Relaxed surfaces of BaC3Zr6O6 (P-31m)

Miller indices refer to the conventional cell with roughly a = 5.8 Å, c = 8.6 Å. A slab's termination, or an adsorbate's site, needn't be the most stable one. Unless it was free, the lattice is the bulk crystal's, which may come from another functional.

A (0001) slab (4 Ba, 12 C, 24 O and 24 Zr atoms), relaxed in PBEsol:
64
Lattice="5.5998 0 0 0 9.6992 0 0 0 33.834" pbc="T T F"
Ba 5.576 0 8.213
O 1.777 0 9.876
O 4.688 1.541 9.888
O 4.688 8.159 9.888
O 1.853 3.207 10.015
O 4.665 4.85 10.013
O 1.853 6.492 10.015
Zr 3.716 3.236 11.022
Zr 0.929 4.85 10.991
Zr 3.716 6.463 11.022
Zr 3.688 0 11.131
Zr 0.927 1.63 11.119
Zr 0.927 8.069 11.119
C 5.582 0 12.434
C 2.793 1.626 12.425
C 5.58 3.239 12.408
C 2.789 4.85 12.386
C 5.58 6.46 12.408
C 2.793 8.073 12.425
Zr 1.858 3.223 13.744
Zr 4.687 4.85 13.739
Zr 1.858 6.476 13.744
Zr 1.855 0 13.767
Zr 4.639 1.631 13.758
Zr 4.639 8.068 13.758
O 3.772 0 14.896
O 0.891 1.587 14.898
O 3.694 3.293 14.88
O 0.965 4.85 14.88
O 3.694 6.407 14.88
O 0.891 8.112 14.898
Ba 0 0 16.917
Ba 2.8 4.85 16.917
O 1.828 0 18.938
O 4.709 1.587 18.936
O 4.709 8.112 18.936
O 1.906 3.293 18.954
O 4.635 4.85 18.954
O 1.906 6.407 18.954
Zr 3.745 0 20.067
Zr 0.961 1.631 20.076
Zr 3.742 3.223 20.09
Zr 0.913 4.85 20.095
Zr 3.742 6.476 20.09
Zr 0.961 8.068 20.076
C 0.018 0 21.4
C 2.807 1.626 21.409
C 0.02 3.239 21.426
C 2.811 4.85 21.448
C 0.02 6.46 21.426
C 2.807 8.073 21.409
Zr 1.911 0 22.703
Zr 4.673 1.63 22.715
Zr 4.673 8.069 22.715
Zr 1.884 3.236 22.812
Zr 4.671 4.85 22.843
Zr 1.884 6.463 22.812
O 3.747 3.207 23.819
O 0.935 4.85 23.821
O 3.747 6.492 23.819
O 0.912 1.541 23.946
O 0.912 8.159 23.946
O 3.823 0 23.958
Ba 0.024 0 25.621

A (0001) slab with Ba beyond the crystal's formula (3 Ba, 6 C, 12 O and 12 Zr atoms), relaxed in PBEsol:
33
Lattice="5.5998 0 0 -2.7999 4.8496 0 0 0 33.834" pbc="T T F"
Ba 0 0 8.129
O 1.795 0 9.876
O -0.897 1.554 9.876
O 1.903 3.295 9.876
Zr 3.712 0 11.091
Zr 0.944 1.635 11.091
Zr -1.856 3.215 11.091
C 0 0 12.403
C 2.8 1.617 12.409
C 0 3.233 12.409
Zr 1.881 0 13.748
Zr -0.941 1.629 13.748
Zr 1.859 3.221 13.748
O 3.786 0 14.887
O 0.907 1.571 14.887
O -1.893 3.279 14.887
Ba 0 0 16.917
O 1.814 0 18.947
O -0.907 1.571 18.947
O 1.893 3.279 18.947
Zr 3.719 0 20.086
Zr 0.941 1.629 20.086
Zr -1.859 3.221 20.086
C 0 0 21.431
C 2.8 1.617 21.425
C 0 3.233 21.425
Zr 1.888 0 22.743
Zr -0.944 1.635 22.743
Zr 1.856 3.215 22.743
O 3.805 0 23.958
O 0.897 1.554 23.958
O -1.903 3.295 23.958
Ba 0 0 25.705

A (0001) slab with BaC3Zr6O4 beyond the crystal's formula (4 Ba, 12 C, 22 O and 24 Zr atoms), relaxed in PBEsol:
62
Lattice="5.5998 0 0 0 9.6992 0 0 0 33.834" pbc="T T F"
Ba 5.581 0 8.191
O 1.774 0 9.865
O 4.679 1.551 9.863
O 4.679 8.148 9.863
O 1.879 3.22 9.989
O 1.879 6.479 9.989
Zr 1.045 4.85 11.037
Zr 3.699 0 11.117
Zr 0.919 1.638 11.1
Zr 3.696 3.144 11.064
Zr 3.696 6.555 11.064
Zr 0.919 8.061 11.1
C 5.594 0 12.414
C 2.801 1.633 12.412
C 5.589 3.234 12.399
C 2.783 4.85 12.385
C 5.589 6.465 12.399
C 2.801 8.066 12.412
Zr 1.849 3.235 13.741
Zr 4.671 4.85 13.709
Zr 1.849 6.464 13.741
Zr 1.876 0 13.757
Zr 4.653 1.644 13.765
Zr 4.653 8.056 13.765
O 3.789 0 14.889
O 0.901 1.565 14.897
O 3.711 3.281 14.875
O 0.957 4.85 14.882
O 3.711 6.418 14.875
O 0.901 8.134 14.897
Ba 0 0 16.917
Ba 2.8 4.85 16.917
O 1.811 0 18.945
O 4.699 1.565 18.937
O 4.699 8.134 18.937
O 1.889 3.281 18.959
O 4.643 4.85 18.952
O 1.889 6.418 18.959
Zr 3.724 0 20.077
Zr 0.947 1.644 20.069
Zr 3.751 3.235 20.093
Zr 0.929 4.85 20.125
Zr 3.751 6.464 20.093
Zr 0.947 8.056 20.069
C 0.006 0 21.42
C 2.799 1.633 21.422
C 0.01 3.234 21.435
C 2.817 4.85 21.449
C 0.01 6.465 21.435
C 2.799 8.066 21.422
Zr 1.901 0 22.717
Zr 4.68 1.638 22.734
Zr 4.68 8.061 22.734
Zr 1.904 3.144 22.77
Zr 4.555 4.85 22.797
Zr 1.904 6.555 22.77
O 3.72 3.22 23.845
O 3.72 6.479 23.845
O 3.826 0 23.969
O 0.921 1.551 23.971
O 0.921 8.148 23.971
Ba 0.019 0 25.643
